Relaxed structures: Pnnm In4Te3(100) on P63mc MgTe(10-10)

2 cells of In4Te3(100) on 4 of MgTe(10-10), with [001] along [1-21-3]; the film is strained by +0.8% and −4.3% in the plane and +1.5% along its normal. The learned potential PET-MAD placed the film on the substrate, for up to three pairs of terminations. DFT then relaxed up to 6 Å on each side of the interface, with the rest of the substrate held and the rest of the film rigid, and the same atoms of each slab alone.

The interface (64 In, 40 Mg and 88 Te atoms), relaxed in r2SCAN+rVV10:
192
Lattice="4.5544 7.4361 0 -13.6631 7.4361 0 0 0 57.6" pbc="T T F"
Te -4.556 4.424 6.744
Te -0.002 4.424 6.744
Te -9.111 11.861 6.744
Te -4.556 11.861 6.744
Mg -9.107 6.939 7.604
Mg -4.553 6.939 7.604
Mg 0.001 6.939 7.604
Mg -9.107 14.375 7.604
Mg -6.832 3.749 8.167
Mg -2.278 3.749 8.167
Mg 2.276 3.749 8.167
Mg -6.833 11.185 8.167
Te -11.383 8.317 8.301
Te -6.829 8.317 8.301
Te -2.275 8.317 8.301
Te 2.28 8.317 8.301
Te -6.832 4.636 10.871
Te -2.277 4.636 10.871
Te 2.277 4.636 10.871
Te -6.832 12.072 10.871
Mg -11.387 7.42 10.963
Mg -6.833 7.42 10.963
Mg -2.279 7.42 10.963
Mg 2.276 7.42 10.963
Te 0 0.947 12.216
Mg -4.554 3.738 12.216
Mg 0 3.738 12.216
Te -9.109 8.383 12.216
Te -4.554 8.383 12.216
Te 0 8.383 12.216
Mg -9.109 11.174 12.216
Mg -4.554 11.174 12.216
Mg 0 0.02 14.846
Te -4.554 4.665 14.846
Te 0 4.665 14.846
Mg -9.109 7.456 14.846
Mg -4.554 7.456 14.846
Mg 0 7.456 14.846
Te -9.109 12.101 14.846
Te -4.554 12.101 14.846
Mg -6.832 3.738 16.161
Mg -2.277 3.738 16.161
Mg 2.277 3.738 16.161
Te -11.386 8.383 16.161
Te -6.832 8.383 16.161
Te -2.277 8.383 16.161
Te 2.277 8.383 16.161
Mg -6.832 11.174 16.161
Te -6.832 4.665 18.79
Te -2.277 4.665 18.79
Te 2.277 4.665 18.79
Mg -11.386 7.456 18.79
Mg -6.832 7.456 18.79
Mg -2.277 7.456 18.79
Mg 2.277 7.456 18.79
Te -6.832 12.101 18.79
Te -9.1 8.448 19.972
Te -4.545 8.393 20.04
Te -0.007 0.951 20.125
Te -0.006 8.389 20.145
Mg -9.096 11.224 20.117
Mg -4.558 11.166 20.068
Mg -4.554 3.769 20.166
Mg -0.018 3.76 20.155
Mg -9.101 7.465 22.535
Mg -13.566 7.415 22.746
Mg -4.48 7.6 22.69
Te -4.794 12.126 22.652
Te -0.22 4.631 22.837
Te -4.43 4.803 22.791
Mg -0.229 7.441 22.775
Te -8.998 12.076 22.78
Mg 2.269 3.795 23.836
Te -11.275 8.48 23.848
Te -2.336 9.015 23.827
Mg -6.936 4.479 24.006
Te -6.827 8.046 23.986
Te 2.197 8.118 23.989
Mg -6.844 10.803 24.051
Mg -2.476 3.504 24.341
In -0.206 2.929 26.374
Te -8.294 5.468 26.448
Te 2.507 4.195 26.65
In 2.314 7.085 26.67
In -10.098 8.267 26.71
In -2.244 9.171 26.7
Te -4.19 3.167 26.776
Te -1.511 6.393 26.833
Te -6.971 10.258 26.95
Te -13.113 7.522 27.176
In -4.185 5.919 27.593
In -4.243 10.637 28.146
In -6.699 7.081 28.163
In -8.641 12.223 28.191
In -1.496 3.804 28.824
In 0.657 7.668 28.879
In -11.777 9.361 29.915
Te -1.272 1.254 30.531
Te 0.893 5.057 30.468
In -9.957 13.266 30.473
Te -10.552 6.34 30.574
Te -6.143 4.126 30.73
In -3.372 4.912 30.672
In -1.165 8.762 30.683
Te -8.157 10.066 30.688
In -5.358 10.923 30.739
In -7.808 7.231 30.771
Te -3.807 7.755 30.791
In -2.046 1.671 33.212
In 0.231 5.389 33.212
In -11.334 6.746 33.344
Te -11.742 9.55 33.288
In -9.057 10.464 33.344
Te -9.465 13.268 33.288
Te -2.538 4.511 33.414
Te -0.261 8.229 33.414
Te -6.924 6.908 33.488
Te -4.647 10.626 33.488
In -5.942 3.837 33.918
In -3.664 7.556 33.918
In -9.287 5.799 34.942
In -7.01 9.517 34.942
In -0.707 0.982 35.571
In 1.57 4.7 35.571
In -4.052 2.961 36.614
In -1.775 6.679 36.614
Te -0.802 3.601 37.027
Te 1.475 7.319 37.027
Te -5.194 5.995 37.109
Te -2.916 9.713 37.109
In -12.329 7.491 37.182
Te -9.642 8.402 37.23
In -10.052 11.209 37.182
Te -7.365 12.12 37.23
In -7.964 5.128 37.317
In -5.687 8.847 37.317
In 0.001 3.267 39.721
In 2.278 6.985 39.721
Te -3.955 2.822 39.805
Te -1.678 6.54 39.805
In -4.362 5.626 39.855
Te -13.169 7.857 39.929
In -2.085 9.344 39.855
Te -10.892 11.576 39.929
Te -8.777 5.465 40.01
Te -6.5 9.183 40.01
In -9.75 8.535 40.42
In -7.473 12.253 40.42
In -6.405 6.568 41.455
In -4.128 10.286 41.455
In -1.318 3.956 42.097
In 0.959 7.674 42.097
In -11.628 9.411 43.117
In -9.351 13.129 43.117
Te -1.228 1.333 43.542
Te 1.049 5.051 43.542
Te -10.507 6.378 43.617
Te -8.23 10.095 43.617
Te -6.054 3.974 43.744
In -3.37 4.888 43.694
Te -3.777 7.692 43.744
In -1.093 8.607 43.694
In -7.736 7.253 43.821
In -5.459 10.971 43.821
Te -11.69 9.55 46.234
Te -9.413 13.268 46.234
In -2.008 1.686 46.289
In 0.269 5.404 46.289
Te -2.566 4.577 46.439
In -11.288 6.731 46.367
Te -0.288 8.295 46.439
In -9.011 10.45 46.367
Te -6.97 7.037 46.467
Te -4.692 10.755 46.467
In -6.148 4.023 46.774
In -3.871 7.741 46.774
In -9.218 6.102 48.225
In -6.941 9.82 48.225
In -0.779 1.068 48.764
In 1.498 4.786 48.764
In -3.708 3.214 49.538
In -1.431 6.932 49.538
In -12.051 7.234 49.532
In -9.773 10.952 49.532
In -7.287 4.549 49.555
In -5.01 8.267 49.555
Te -0.511 3.465 50.285
Te 1.766 7.183 50.285
Te -9.5 8.232 50.385
Te -7.223 11.95 50.385
Te -5.151 5.835 50.894
Te -2.874 9.553 50.894

The strained slab of Pnnm In4Te3(100) alone (64 In and 48 Te atoms), relaxed in r2SCAN+rVV10:
112
Lattice="4.5544 7.4361 0 -13.6631 7.4361 0 0 0 38.4" pbc="T T F"
Te -13.113 7.69 6.821
Te -10.836 11.409 6.822
Te -3.924 2.669 7.323
Te -1.646 6.387 7.324
Te -8.672 5.423 7.361
Te -6.395 9.142 7.361
In 0.666 2.712 8.118
In 2.943 6.431 8.118
In -4.216 5.394 8.168
In -1.939 9.112 8.168
In -9.417 8.963 8.357
In -7.141 12.683 8.357
In -6.62 6.727 8.85
In -4.344 10.445 8.85
In -1.268 4.275 9.489
In 1.009 7.993 9.489
In -11.888 9.611 10.933
In -9.609 13.329 10.933
Te -1.291 1.457 11.243
Te 0.986 5.175 11.243
In -3.341 4.888 11.348
Te -10.541 6.476 11.285
In -1.064 8.606 11.348
Te -8.264 10.194 11.285
Te -6.026 3.98 11.447
In -7.698 7.305 11.406
Te -3.749 7.698 11.447
In -5.421 11.024 11.407
In -2.084 1.69 13.884
In 0.193 5.408 13.884
In -11.372 6.765 14.016
Te -11.78 9.569 13.959
In -9.095 10.483 14.016
Te -9.503 13.287 13.959
Te -2.576 4.53 14.085
Te -0.298 8.248 14.085
Te -6.962 6.927 14.16
Te -4.684 10.645 14.16
In -5.979 3.856 14.59
In -3.702 7.574 14.59
In -9.325 5.818 15.614
In -7.048 9.536 15.614
In -0.745 1 16.243
In 1.533 4.718 16.243
In -4.09 2.98 17.286
In -1.813 6.698 17.286
Te -0.84 3.62 17.699
Te 1.437 7.338 17.699
Te -5.231 6.014 17.781
Te -2.954 9.732 17.781
In -12.367 7.51 17.854
Te -9.68 8.42 17.901
In -10.089 11.228 17.854
Te -7.403 12.138 17.901
In -8.002 5.147 17.989
In -5.725 8.865 17.989
In -0.037 3.285 20.393
In 2.24 7.003 20.393
Te -3.993 2.841 20.477
In -4.4 5.644 20.527
Te -1.716 6.559 20.477
In -2.123 9.363 20.527
Te -13.207 7.876 20.601
Te -10.93 11.594 20.601
Te -8.815 5.484 20.682
Te -6.538 9.202 20.682
In -9.788 8.553 21.091
In -7.511 12.271 21.091
In -6.443 6.587 22.127
In -4.166 10.305 22.127
In -1.356 3.974 22.769
In 0.922 7.693 22.769
In -11.666 9.43 23.789
In -9.389 13.148 23.789
Te -1.266 1.352 24.214
Te 1.011 5.07 24.214
Te -10.545 6.396 24.288
Te -8.268 10.114 24.288
Te -6.092 3.993 24.416
In -3.408 4.907 24.366
Te -3.815 7.711 24.416
In -1.131 8.625 24.366
In -7.774 7.271 24.493
In -5.497 10.989 24.493
Te -11.728 9.569 26.906
Te -9.451 13.287 26.906
In -2.046 1.705 26.961
In 0.232 5.423 26.961
In -11.326 6.75 27.039
In -9.048 10.468 27.039
Te -2.604 4.596 27.11
Te -7.008 7.056 27.139
Te -0.326 8.314 27.11
Te -4.73 10.774 27.139
In -6.186 4.042 27.445
In -3.909 7.76 27.445
In -9.256 6.121 28.897
In -6.979 9.839 28.897
In -0.817 1.087 29.436
In 1.46 4.805 29.436
In -3.746 3.233 30.21
In -7.325 4.568 30.227
In -1.469 6.951 30.21
In -12.088 7.253 30.204
In -5.048 8.286 30.227
In -9.811 10.971 30.204
Te -0.549 3.484 30.957
Te 1.728 7.202 30.957
Te -9.538 8.25 31.057
Te -7.261 11.968 31.057
Te -5.189 5.854 31.566
Te -2.912 9.572 31.566

The interface (64 In, 40 Mg and 88 Te atoms), relaxed in r2SCAN+rVV10:
192
Lattice="4.5544 7.4361 0 -13.6631 7.4361 0 0 0 60.48" pbc="T T F"
Te -4.556 4.424 7.703
Te -0.002 4.424 7.703
Te -9.111 11.861 7.703
Te -4.556 11.861 7.703
Mg -9.107 6.939 8.562
Mg -4.553 6.939 8.562
Mg 0.001 6.939 8.562
Mg -9.107 14.375 8.562
Mg -6.832 3.749 9.125
Mg -2.278 3.749 9.125
Mg 2.276 3.749 9.125
Mg -6.833 11.185 9.125
Te -11.383 8.317 9.26
Te -6.829 8.317 9.26
Te -2.275 8.317 9.26
Te 2.28 8.317 9.26
Te -6.832 4.636 11.83
Te -2.277 4.636 11.83
Te 2.277 4.636 11.83
Te -6.832 12.072 11.83
Mg -11.387 7.42 11.921
Mg -6.833 7.42 11.921
Mg -2.279 7.42 11.921
Mg 2.276 7.42 11.921
Te 0 0.947 13.175
Mg -4.554 3.738 13.175
Mg 0 3.738 13.175
Te -9.109 8.383 13.175
Te -4.554 8.383 13.175
Te 0 8.383 13.175
Mg -9.109 11.174 13.175
Mg -4.554 11.174 13.175
Mg 0 0.02 15.804
Te -4.554 4.665 15.804
Te 0 4.665 15.804
Mg -9.109 7.456 15.804
Mg -4.554 7.456 15.804
Mg 0 7.456 15.804
Te -9.109 12.101 15.804
Te -4.554 12.101 15.804
Mg -6.832 3.738 17.119
Mg -2.277 3.738 17.119
Mg 2.277 3.738 17.119
Te -11.386 8.383 17.119
Te -6.832 8.383 17.119
Te -2.277 8.383 17.119
Te 2.277 8.383 17.119
Mg -6.832 11.174 17.119
Te -6.832 4.665 19.749
Te -2.277 4.665 19.749
Te 2.277 4.665 19.749
Mg -11.386 7.456 19.749
Mg -6.832 7.456 19.749
Mg -2.277 7.456 19.749
Mg 2.277 7.456 19.749
Te -6.832 12.101 19.749
Mg -0.009 3.672 20.9
Te -0.002 8.478 20.936
Te -0.004 0.908 21.01
Mg -4.566 3.82 21.115
Te -9.103 8.329 21.134
Te -4.571 8.358 21.123
Mg -9.075 11.14 21.093
Mg -4.566 11.176 21.175
Te -0.051 4.735 23.423
Mg -0.218 7.505 23.495
Mg -9.084 14.815 23.609
Te -4.614 4.644 23.804
Mg -9.21 7.325 23.783
Mg -4.625 7.475 23.807
Te -9.01 12.027 23.792
Te -4.731 11.948 23.911
Mg -11.447 10.905 24.298
Te 2.164 8.297 24.679
Mg -2.211 3.7 24.889
Te -11.479 8.314 24.985
Te -2.304 8.3 25.047
Mg -2.349 11.086 25.106
Te -6.962 8.166 25.271
Mg -6.987 10.956 25.541
In -0.31 3.398 26.971
In 2.482 7.252 27.292
In -3.287 5.424 27.662
Te -6.833 4.61 27.971
In -1.036 9.018 28.09
Te -8.824 10.58 28.076
In -5.313 11.316 28.103
In -6.972 7.469 28.22
In -11.637 9.76 28.215
Te 0.026 6.046 28.279
Te -4.269 8.39 28.381
In -9.031 13.368 28.428
Te -10.994 6.982 28.607
Te -2.417 2.25 28.71
Te -3.245 5.141 30.873
In -5.95 4.273 30.975
In 0.835 5.549 30.986
Te -7.97 7.754 30.988
Te 1.416 2.75 31.149
In -3.647 7.929 31.134
Te -5.705 11.463 31.072
In -1.257 1.71 31.209
Te 3.656 6.312 31.161
Te -0.983 8.914 31.188
In -11.136 7.043 31.682
In -8.851 10.705 31.703
In -7.99 5.204 32.637
In -5.713 8.922 32.637
In -2.907 2.586 33.266
In -0.63 6.304 33.266
In -13.225 8.042 34.31
In -10.948 11.76 34.31
Te -0.535 3.685 34.723
Te 1.743 7.403 34.723
Te -9.806 8.726 34.805
Te -7.529 12.444 34.805
In -4.948 3.513 34.878
Te -5.357 6.32 34.925
In -2.671 7.231 34.878
Te -3.08 10.038 34.925
In -9.313 5.875 35.013
In -7.035 9.593 35.013
In -1.338 4.019 37.417
In 0.94 7.737 37.417
Te 0.341 0.745 37.501
Te 2.618 4.463 37.501
Te -4.107 3.146 37.625
Te -1.83 6.864 37.625
In -10.637 9.096 37.55
In -8.36 12.814 37.55
Te -8.5 5.539 37.706
Te -6.223 9.257 37.706
In -5.25 6.187 38.115
In -2.973 9.905 38.115
In -8.594 8.153 39.151
In -6.317 11.871 39.151
In -0.019 3.33 39.793
In 2.258 7.048 39.793
In -3.372 5.311 40.813
In -1.095 9.029 40.813
Te -2.386 2.235 41.238
Te -0.109 5.953 41.238
Te -6.77 4.626 41.312
Te -4.492 8.344 41.312
Te -11.223 7.03 41.439
In -11.63 9.833 41.39
Te -8.946 10.748 41.439
In -9.353 13.551 41.39
In -7.263 7.469 41.517
In -4.986 11.187 41.517
In -1.567 1.896 43.932
In 0.71 5.614 43.932
Te -3.258 5.172 44.008
Te -0.981 8.89 44.008
Te 1.201 2.774 44.134
In -5.943 4.258 44.065
Te 3.478 6.492 44.134
In -3.666 7.976 44.065
Te -8.076 7.814 44.208
Te -5.799 11.532 44.208
In -11.335 7.166 44.638
In -9.058 10.884 44.638
In -7.99 5.204 45.662
In -5.713 8.922 45.662
In -2.907 2.586 46.291
In -0.63 6.304 46.291
Te -0.367 3.597 47.431
Te 1.91 7.315 47.431
In -12.97 8.018 47.495
In -10.693 11.736 47.495
Te -9.768 8.703 47.965
Te -7.491 12.421 47.965
In -4.842 3.379 48.101
In -9.27 5.847 48.093
Te -5.249 6.198 48.073
In -2.565 7.098 48.101
In -6.992 9.565 48.093
Te -2.972 9.916 48.073
In -1.128 3.515 50.124
In 1.149 7.233 50.124
Te 0.277 1.052 50.728
Te 2.554 4.77 50.728
Te -3.785 2.619 50.762
Te -8.554 5.604 50.834
Te -1.508 6.337 50.762
Te -6.277 9.322 50.834
In -10.524 9.185 50.868
In -8.247 12.904 50.868
In -5.341 6.184 51.207
In -3.064 9.902 51.207
In -8.406 8.096 52.769
In -6.129 11.814 52.769

The strained slab of Pnnm In4Te3(100) alone (64 In and 48 Te atoms), relaxed in r2SCAN+rVV10:
112
Lattice="4.5544 7.4361 0 -13.6631 7.4361 0 0 0 40.32" pbc="T T F"
In -0.198 3.27 6.937
In 2.082 6.992 6.937
In -3.197 5.146 8.359
In -0.921 8.861 8.358
Te -2.35 2.078 8.808
Te -7.079 5.125 8.824
Te -0.07 5.794 8.806
Te -11.242 6.512 8.833
Te -4.803 8.843 8.824
In -11.807 9.502 8.812
Te -8.967 10.231 8.833
In -9.528 13.221 8.811
In -7.407 7.916 9.521
In -5.128 11.634 9.522
In -1.609 1.81 11.536
In -6.049 4.324 11.488
Te -3.374 5.234 11.456
In 0.668 5.529 11.536
In -3.772 8.042 11.488
Te -1.097 8.951 11.455
Te 1.151 2.693 11.698
Te 3.429 6.411 11.697
In -11.53 7.071 12.127
In -9.253 10.789 12.127
Te -8.249 7.791 12.169
Te -5.972 11.509 12.169
In -7.98 5.095 13.328
In -5.703 8.813 13.328
In -2.898 2.477 13.956
In -0.62 6.195 13.956
In -13.215 7.933 15
In -10.938 11.651 15
Te -0.525 3.576 15.413
Te 1.752 7.294 15.413
Te -9.797 8.617 15.495
Te -7.519 12.335 15.495
In -4.939 3.404 15.568
Te -5.348 6.211 15.615
In -2.662 7.122 15.568
Te -3.071 9.929 15.615
In -9.303 5.766 15.703
In -7.026 9.484 15.703
In -1.328 3.91 18.107
In 0.949 7.628 18.107
Te 0.351 0.636 18.191
Te 2.628 4.354 18.191
In -10.628 8.987 18.241
In -8.351 12.705 18.241
Te -4.098 3.037 18.315
Te -1.821 6.755 18.315
Te -8.491 5.429 18.396
Te -6.213 9.148 18.396
In -5.24 6.078 18.805
In -2.963 9.796 18.805
In -8.585 8.044 19.841
In -6.308 11.762 19.841
In -0.01 3.221 20.483
In 2.268 6.939 20.483
In -3.362 5.202 21.503
In -1.085 8.92 21.503
Te -2.376 2.126 21.928
Te -0.099 5.844 21.928
Te -6.76 4.517 22.002
Te -4.483 8.235 22.002
Te -11.213 6.92 22.129
In -11.62 9.724 22.08
Te -8.936 10.639 22.129
In -9.343 13.442 22.08
In -7.254 7.36 22.207
In -4.977 11.078 22.207
In -1.558 1.787 24.622
In 0.719 5.505 24.622
Te -3.248 5.062 24.698
Te -0.971 8.781 24.698
Te 1.21 2.665 24.824
In -5.933 4.149 24.755
Te 3.488 6.383 24.824
In -3.656 7.867 24.755
Te -8.066 7.705 24.898
Te -5.789 11.423 24.898
In -11.326 7.057 25.328
In -9.049 10.775 25.328
In -7.98 5.095 26.352
In -5.703 8.813 26.352
In -2.898 2.477 26.981
In -0.62 6.195 26.981
Te -0.358 3.488 28.121
Te 1.92 7.206 28.121
In -12.96 7.909 28.185
In -10.683 11.627 28.185
Te -9.759 8.594 28.655
Te -7.481 12.312 28.655
In -4.833 3.27 28.791
In -9.26 5.738 28.783
Te -5.24 6.089 28.763
In -2.556 6.988 28.791
In -6.983 9.456 28.783
Te -2.962 9.807 28.763
In -1.118 3.405 30.813
In 1.159 7.124 30.813
Te 0.286 0.943 31.418
Te 2.563 4.661 31.418
Te -3.775 2.51 31.452
Te -8.544 5.495 31.524
Te -1.498 6.228 31.452
Te -6.267 9.213 31.524
In -10.515 9.076 31.558
In -8.238 12.794 31.558
In -5.332 6.075 31.898
In -3.055 9.793 31.898
In -8.396 7.987 33.459
In -6.119 11.705 33.459
